Relaxed surfaces of PtNb2Se6 (P-3m1)

Miller indices refer to the conventional cell with roughly a = 3.5 Å, c = 18.4 Å. A slab's termination, or an adsorbate's site, needn't be the most stable one. Unless it was free, the lattice is the bulk crystal's, which may come from another functional.

A (0001) slab (2 Nb, 1 Pt and 6 Se atoms, net moment 1.4 μB), relaxed in RPBE:
9
Lattice="3.5597 0 0 -1.7798 3.0828 0 0 0 30.9645" pbc="T T F"
Se 0 2.055 5.462
Nb 0 0 7.126
Se 0 2.055 8.791
Se 1.78 1.028 14.046
Pt 0 0 15.482
Se 0 2.055 16.919
Se 1.78 1.028 22.174
Nb 0 0 23.839
Se 1.78 1.028 25.502

A (0001) slab with C added as an adsorbate (1 C, 6 Nb, 3 Pt and 18 Se atoms, net moment 2.2 μB), relaxed in RPBE with the first 18 atoms held:
28
Lattice="0 6.1655 0 -5.3395 3.0828 0 0 0 30.9645" pbc="T T F"
Se -3.56 2.055 4.212
Se 0 2.055 4.212
Se -1.78 5.138 4.212
Nb 0 0 5.876
Nb -1.78 3.083 5.876
Nb -3.56 6.166 5.876
Se -3.56 2.055 7.541
Se 0 2.055 7.541
Se -1.78 5.138 7.541
Se -1.78 1.028 12.796
Se -3.56 4.11 12.796
Se 0 4.11 12.796
Pt 0 0 14.232
Pt -1.78 3.083 14.232
Pt -3.56 6.166 14.232
Se -3.56 2.055 15.669
Se 0 2.055 15.669
Se -1.78 5.138 15.669
Se -3.565 4.122 20.816
Se -0.012 4.109 20.816
Se -1.742 1.006 21.015
C -2.909 1.679 22.598
Nb -5.165 2.982 22.598
Nb -1.703 3.306 22.598
Nb -3.715 5.987 22.598
Se -1.742 1.006 24.181
Se -3.565 4.122 24.38
Se -0.012 4.109 24.38

A (0001) slab with CH3 added as an adsorbate (1 C, 3 H, 6 Nb, 3 Pt and 18 Se atoms, net moment 2.2 μB), relaxed in RPBE with the first 18 atoms held:
31
Lattice="0 6.1655 0 -5.3395 3.0828 0 0 0 30.9645" pbc="T T F"
Se -3.56 2.055 4.212
Se 0 2.055 4.212
Se -1.78 5.138 4.212
Nb 0 0 5.876
Nb -1.78 3.083 5.876
Nb -3.56 6.166 5.876
Se -3.56 2.055 7.541
Se 0 2.055 7.541
Se -1.78 5.138 7.541
Se -1.78 1.028 12.796
Se -3.56 4.11 12.796
Se 0 4.11 12.796
Pt 0 0 14.232
Pt -1.78 3.083 14.232
Pt -3.56 6.166 14.232
Se -3.56 2.055 15.669
Se 0 2.055 15.669
Se -1.78 5.138 15.669
Se -0.854 3.605 20.762
Se -2.633 6.688 20.761
Se -4.413 3.605 20.915
Nb -2.547 2.527 22.442
Nb -0.941 5.61 22.443
Nb -4.413 5.761 22.442
Se -4.414 3.605 23.973
Se -0.854 3.605 24.14
Se -2.634 6.687 24.141
C -4.413 3.606 25.957
H -3.483 4.083 26.279
H -5.291 4.174 26.279
H -4.466 8.727 26.279

A (0001) slab (6 Nb, 3 Pt and 18 Se atoms, net moment 4.4 μB), relaxed in RPBE with the first 18 atoms held:
27
Lattice="0 6.1655 0 -5.3395 3.0828 0 0 0 30.9645" pbc="T T F"
Se -3.56 2.055 4.212
Se 0 2.055 4.212
Se -1.78 5.138 4.212
Nb 0 0 5.876
Nb -1.78 3.083 5.876
Nb -3.56 6.166 5.876
Se -3.56 2.055 7.541
Se 0 2.055 7.541
Se -1.78 5.138 7.541
Se -1.78 1.028 12.796
Se -3.56 4.11 12.796
Se 0 4.11 12.796
Pt 0 0 14.232
Pt -1.78 3.083 14.232
Pt -3.56 6.166 14.232
Se -3.56 2.055 15.669
Se 0 2.055 15.669
Se -1.78 5.138 15.669
Se -4.414 3.605 20.786
Se -0.854 3.605 20.787
Se -2.634 6.688 20.787
Nb -2.634 2.577 22.452
Nb -4.414 5.66 22.452
Nb -0.854 5.66 22.452
Se -4.414 3.605 24.118
Se -0.854 3.605 24.117
Se -2.634 6.688 24.117
